Relaxed structures: Si0.90625Ge0.09375/Si on Si(001)

Each layer is strained to the substrate's lattice, and an alloy is one quasirandom cell.

A superlattice of the two layers (Ge3Si93), relaxed in r2SCAN:
96
Lattice="7.682 0 0 0 7.682 0 0 0 32.688" pbc="T T T"
Si 3.844 0.001 0.687
Si 7.679 0 0.687
Si 3.842 3.84 0.69
Si 7.681 3.841 0.69
Si 1.921 0.001 2.037
Si 1.921 3.839 2.047
Si 5.761 0 2.051
Si 5.761 3.841 2.052
Si 1.921 1.915 3.404
Si 5.761 1.92 3.414
Si 1.921 5.767 3.396
Si 5.761 5.761 3.414
Si 0.005 1.915 4.766
Si 3.837 1.915 4.772
Si 0.01 5.765 4.763
Si 3.831 5.765 4.766
Si 0.005 0 6.132
Si 0.03 3.839 6.11
Si 3.811 3.844 6.117
Si 3.836 7.678 6.139
Si 1.917 0.003 7.507
Si 1.916 3.837 7.505
Ge 5.765 3.862 7.483
Si 5.766 7.661 7.485
Si 1.92 1.92 8.879
Ge 5.761 1.894 8.901
Si 1.897 5.762 8.857
Si 5.786 5.786 8.877
Si 0.006 5.766 10.249
Si 0.029 1.917 10.272
Si 3.811 1.917 10.273
Ge 3.836 5.766 10.25
Si 3.831 0.02 11.646
Si 0.004 3.845 11.616
Si 3.837 3.822 11.638
Si 0.01 7.679 11.625
Si 5.766 0.004 12.983
Si 1.916 3.843 12.991
Si 5.766 3.837 12.982
Si 1.916 7.681 13.001
Si 5.767 1.921 14.348
Si 5.762 5.761 14.34
Si 1.915 1.923 14.354
Si 1.92 5.76 14.354
Si 3.842 1.922 15.704
Si 7.681 1.921 15.714
Si 3.844 5.761 15.705
Si 7.679 5.761 15.707
Si 3.842 0.001 17.063
Si 3.842 3.841 17.064
Si 7.681 3.843 17.068
Si 7.681 7.681 17.067
Si 1.921 0 18.423
Si 5.761 0 18.424
Si 1.921 3.842 18.424
Si 5.761 3.842 18.425
Si 1.921 1.921 19.783
Si 5.761 1.921 19.784
Si 1.921 5.762 19.784
Si 5.761 5.762 19.784
Si 0 1.921 21.143
Si 3.841 1.921 21.143
Si 0 5.762 21.143
Si 3.841 5.762 21.144
Si 0 0 22.502
Si 3.841 0 22.503
Si 0 3.841 22.502
Si 3.841 3.841 22.503
Si 1.92 0 23.862
Si 5.762 0 23.862
Si 1.92 3.841 23.862
Si 5.762 3.841 23.862
Si 1.921 1.921 25.221
Si 5.762 1.921 25.221
Si 1.92 5.762 25.221
Si 5.762 5.762 25.221
Si 0 1.921 26.581
Si 3.841 1.921 26.581
Si 0 5.762 26.581
Si 3.841 5.762 26.581
Si 0 0 27.941
Si 3.841 0 27.941
Si 0 3.841 27.94
Si 3.841 3.841 27.94
Si 1.921 0 29.301
Si 5.761 0 29.3
Si 1.921 3.841 29.3
Si 5.761 3.841 29.3
Si 1.921 1.921 30.66
Si 5.762 1.921 30.659
Si 1.922 5.761 30.662
Si 5.76 5.761 30.661
Si 3.842 1.921 32.018
Si 7.681 1.921 32.018
Si 3.842 5.761 32.019
Si 7.681 5.761 32.019
